Relaxed structures: amorphous SiO2/HfO2 with an oxide layer of 75% Mg and 25% U

Each slab has the added oxide between SiO2 below and HfO2 above. Learned potentials melted, quenched and relaxed it. DFT then relaxed only its middle, for up to 12 steps.

A slab (Hf24Mg6O108Si24U2), relaxed in r2SCAN:
164
Lattice="10.5 0 0 0 10.5 0 0 0 29" pbc="T T F"
O 7.371 4.934 5.52
O 4.651 5.591 5.492
O 2.756 3.813 5.729
O 6.246 7.569 5.707
O 1.428 1.684 5.768
O 9.384 2.866 5.762
O 9.777 0.232 6.032
Si 6.162 5.963 6.01
O 4.251 1.66 6.194
Si 10.389 1.69 6.336
Si 8.045 3.649 6.349
Si 3.29 5.213 6.311
O 2.093 6.323 6.323
O 6.211 10.37 6.333
Si 2.782 2.344 6.416
O 6.855 2.518 6.372
O 8.3 8.687 6.48
O 0.492 8.458 6.67
Si 6.706 8.83 6.653
Si 5.757 1.38 6.808
Si 9.676 9.382 6.916
Si 1.117 7.121 7.362
O 6.214 5.723 7.615
O 8.59 4.231 7.789
O 3.717 4.89 7.841
O 10.267 6.33 7.848
O 10.495 1.789 7.968
O 2.528 2.356 8.035
O 6.161 8.542 8.15
O 5.701 1.542 8.42
O 9.468 9.701 8.486
Si 9.78 4.975 8.614
Si 5.046 5.304 8.647
O 2.06 7.514 8.633
O 0.676 4.146 8.652
Si 1.121 2.605 8.809
O 5.618 4.044 9.517
Si 5.254 8.235 9.497
O 4.926 6.608 9.614
Si 5.956 2.437 9.73
O 3.791 8.936 9.723
Si 2.323 8.273 10.015
Si 10.005 9.553 9.997
O 7.491 2.127 10.126
O 9.269 5.553 10.057
O 1.125 9.371 10.184
O 1.466 2.342 10.359
O 9.314 8.212 10.625
O 9.554 0.416 10.701
O 6.095 8.702 10.786
O 4.921 1.964 10.879
O 9.651 3.054 11.108
Si 8.685 1.725 11.167
Si 8.992 6.699 11.171
O 2.283 7.196 11.232
Si 0.712 3.173 11.541
O 7.369 6.608 11.529
O 1.177 4.749 11.679
Mg 5.701 5.411 12.241
Si 2.316 5.882 12.214
Si 6.582 7.989 12.16
O 3.766 5.198 12.34
Si 5.218 2.057 12.465
O 6.401 3.279 12.511
O 8.206 1.405 12.625
O 9.72 6.668 12.613
O 7.614 8.97 12.899
O 0.891 2.539 12.99
O 5.596 0.64 13.085
O 5.501 7.278 13.094
O 4.018 2.648 13.375
Mg 9.49 8.5 13.487
O 1.783 6.189 13.714
Mg 10.472 5.201 13.759
Hf 7.305 0.23 14.038
Si 7.169 3.631 13.973
O 8.777 3.986 14.036
O 2.041 0.047 14.056
Mg 3.906 4.5 14.261
O 6.077 4.809 14.308
O 9.302 10.244 14.426
U 2.249 1.79 14.491
O 7.231 2.264 14.912
O 2.307 3.559 15.102
Mg 5.748 6.689 15.065
O 7.664 7.124 15.055
O 0.134 8.194 15.284
Mg 2.244 7.136 15.442
O 3.929 5.821 15.746
O 0.431 1.591 15.752
O 10.428 5.385 15.83
O 6.731 10.113 15.846
Hf 9.059 2.793 15.907
O 3.299 8.664 16.044
Hf 9.179 7.036 16.099
Hf 10.225 10.123 16.145
O 3.122 1.375 16.546
O 7.938 4.185 16.634
O 8.773 1.011 16.961
O 8.927 8.82 17.285
Hf 3.522 9.971 17.344
O 1.853 6.565 17.513
O 1.315 10.321 17.529
O 10.441 3.152 17.571
Hf 3.903 5.333 17.72
O 5.62 6.64 17.696
Hf 7.333 10.163 17.721
Hf 0.45 5.093 17.813
O 9.005 6.159 17.924
U 1.584 1.894 18.103
O 5.287 4.013 18.067
O 5.391 9.699 18.099
O 2.246 3.978 18.16
Hf 7.08 4.761 18.301
O 2.965 1.107 19.111
O 3.382 8.774 19.068
O 8.287 3.429 19.194
Hf 5.361 7.874 19.236
Hf 1.811 7.589 19.325
Hf 8.94 7.625 19.33
O 7.273 8.709 19.293
O 0.15 8.613 19.426
O 7.625 0.899 19.526
O 10.346 1.425 19.547
O 3.705 6.279 19.6
Si 8.808 2.004 19.671
O 0.311 5.983 19.683
O 7.198 6.179 19.784
O 1.917 2.111 21.367
O 5.411 2.109 21.361
O 8.92 2.112 21.359
O 1.917 7.359 21.364
O 5.414 7.36 21.363
O 8.918 7.363 21.361
O 1.915 4.837 21.557
O 5.412 4.838 21.552
O 8.914 4.84 21.554
O 1.917 10.086 21.555
O 5.413 10.088 21.559
O 8.917 10.092 21.555
Hf 0.168 0.708 21.848
Hf 7.165 0.705 21.846
Hf 0.164 5.957 21.847
Hf 3.663 5.958 21.848
Hf 7.164 5.957 21.847
Hf 3.665 0.706 21.852
Hf 1.914 3.373 22.949
Hf 5.413 3.372 22.942
Hf 8.914 3.371 22.942
Hf 1.915 8.622 22.947
Hf 5.415 8.621 22.947
Hf 8.916 8.624 22.943
O 0.165 2.082 23.319
O 3.666 2.083 23.321
O 7.166 2.082 23.312
O 0.165 7.334 23.315
O 3.664 7.332 23.319
O 7.166 7.332 23.315
O 0.162 4.523 23.372
O 3.665 4.524 23.375
O 7.162 4.521 23.368
O 0.165 9.775 23.373
O 3.663 9.773 23.379
O 7.165 9.773 23.372

A slab (Hf24Mg6O108Si24U2), relaxed in r2SCAN:
164
Lattice="10.5 0 0 0 10.5 0 0 0 29" pbc="T T F"
O 0.847 8.879 5.318
O 0.932 1.259 5.534
O 0.265 6.257 5.645
O 2.784 7.264 5.661
Si 1.23 7.497 6.089
O 1.045 3.868 6.239
Si 0.783 10.255 6.169
O 8.918 4.305 6.307
O 5.348 8.243 6.271
O 4.71 5.647 6.398
Si 4.135 7.156 6.517
Si 10.377 4.962 6.552
Si 1.398 2.364 6.663
O 9.794 10.191 6.766
O 8.168 1.87 6.889
O 2.973 2.084 6.965
O 4.761 0.127 7.055
O 6.418 3.913 7.085
O 2.071 10.156 7.188
Si 7.937 3.423 7.262
Si 5.804 9.42 7.339
O 7.31 9.97 7.27
Si 8.584 0.428 7.513
Si 3.33 0.616 7.594
Si 5.347 4.935 7.714
O 1.03 7.616 7.718
O 0.608 2.029 8.044
O 10.328 5.417 8.114
O 3.703 7.353 8.076
O 4.253 4.157 8.623
O 5.888 6.121 8.736
O 8.192 3.64 8.836
O 5.713 8.797 8.842
Si 0.256 6.779 8.883
O 9.165 0.664 9.035
Si 4.938 7.411 9.133
O 3.46 0.611 9.202
Si 10.456 1.571 9.457
O 9.487 7.19 9.825
O 1.494 6.543 10.014
Si 3.775 4.067 10.135
O 2.074 8.976 10.163
Si 2.467 0.017 10.345
O 1.048 0.818 10.341
O 2.337 3.567 10.283
Si 8.428 3.483 10.397
O 9.957 2.8 10.501
O 4.129 7.364 10.533
Si 2.498 7.563 10.864
O 8.319 4.986 10.96
O 7.3 2.603 11.101
O 4.712 4.833 11.102
Si 8.864 6.56 11.241
O 3.292 0.155 11.697
Mg 1.125 3.417 11.739
Mg 6.316 5.55 11.804
O 7.496 7.212 11.752
O 4.82 2.325 11.988
O 10.043 6.339 12.326
Si 6.385 2.48 12.482
O 2.399 7.602 12.478
Si 3.612 1.429 12.646
O 2.237 2.232 12.813
O 6.707 1.085 13.174
O 6.701 3.934 13.204
O 1.248 4.583 13.32
O 5.54 6.168 13.432
Mg 6.763 7.855 13.643
Si 0.04 5.619 13.793
Mg 3.806 6.996 13.863
Mg 1.246 8.498 13.95
O 4.079 0.85 14.051
O 7.938 9.333 14.082
Si 7.482 0.317 14.434
O 9.399 4.667 14.417
O 4.907 8.604 14.358
Mg 1.837 3.084 14.51
Si 6.277 4.988 14.557
O 0.493 10.158 14.585
O 8.604 1.437 14.747
O 0.523 6.891 14.707
O 4.785 4.375 14.912
O 7.159 6.397 15.081
O 2.459 8.701 15.528
O 3.037 6.214 15.615
U 4.184 9.967 15.587
O 6.392 0.223 15.698
O 0.446 2.427 15.669
Hf 8.892 3.135 15.72
O 7.042 4.051 15.828
O 2.655 3.691 16.137
Si 3.781 4.85 16.053
U 0.62 0.269 16.43
O 2.869 0.694 16.397
Hf 7.953 6.97 16.839
Hf 1.414 7.14 16.879
O 9.302 0.055 17.043
O 9.794 6.596 17.219
O 9.75 4.033 17.346
O 4.665 5.013 17.417
O 5.012 9.333 17.389
O 7.885 2.097 17.451
Hf 1.233 3.501 17.648
O 0.568 8.864 17.564
O 5.382 1.885 17.8
O 7.733 8.656 17.842
Hf 6.724 0.224 17.862
O 0.601 1.605 18.025
O 1.681 5.454 18.035
Hf 6.539 3.668 18.068
O 7.468 5.662 18.179
O 2.879 7.493 18.297
O 2.792 3.337 18.939
O 2.878 0.049 19.086
Hf 9.269 1.863 19.145
Hf 9.355 5.24 19.083
Hf 3.678 5.484 19.149
Hf 9.474 9.042 19.065
Hf 3.924 1.698 19.204
Hf 4 8.909 19.17
O 8.036 0.24 19.345
O 8.021 3.573 19.451
O 5.406 0.04 19.602
O 0.098 3.649 19.626
O 5.218 3.805 19.621
O 4.963 7.034 19.649
O 10.462 0.089 19.73
O 10.11 7.129 19.666
O 4.034 1.87 21.268
O 9.281 1.868 21.264
O 4.029 5.362 21.27
O 9.278 5.362 21.272
O 4.032 8.861 21.271
O 9.281 8.859 21.27
O 1.307 1.865 21.465
O 6.558 1.863 21.46
O 1.304 5.364 21.473
O 6.555 5.362 21.467
O 1.306 8.861 21.468
O 6.556 8.862 21.465
Hf 0.195 0.113 21.751
Hf 5.444 0.113 21.754
Hf 0.191 3.613 21.757
Hf 5.441 3.612 21.753
Hf 0.192 7.112 21.76
Hf 5.441 7.11 21.754
Hf 8.028 1.864 22.849
Hf 2.779 1.864 22.852
Hf 2.778 5.362 22.857
Hf 8.027 5.361 22.855
Hf 2.777 8.861 22.855
Hf 8.027 8.861 22.853
O 4.072 0.115 23.224
O 9.32 0.115 23.218
O 4.07 3.612 23.226
O 9.32 3.612 23.229
O 4.069 7.112 23.225
O 9.319 7.113 23.23
O 1.631 0.114 23.278
O 6.881 0.115 23.278
O 1.629 3.611 23.284
O 6.879 3.611 23.278
O 1.629 7.115 23.288
O 6.878 7.113 23.28
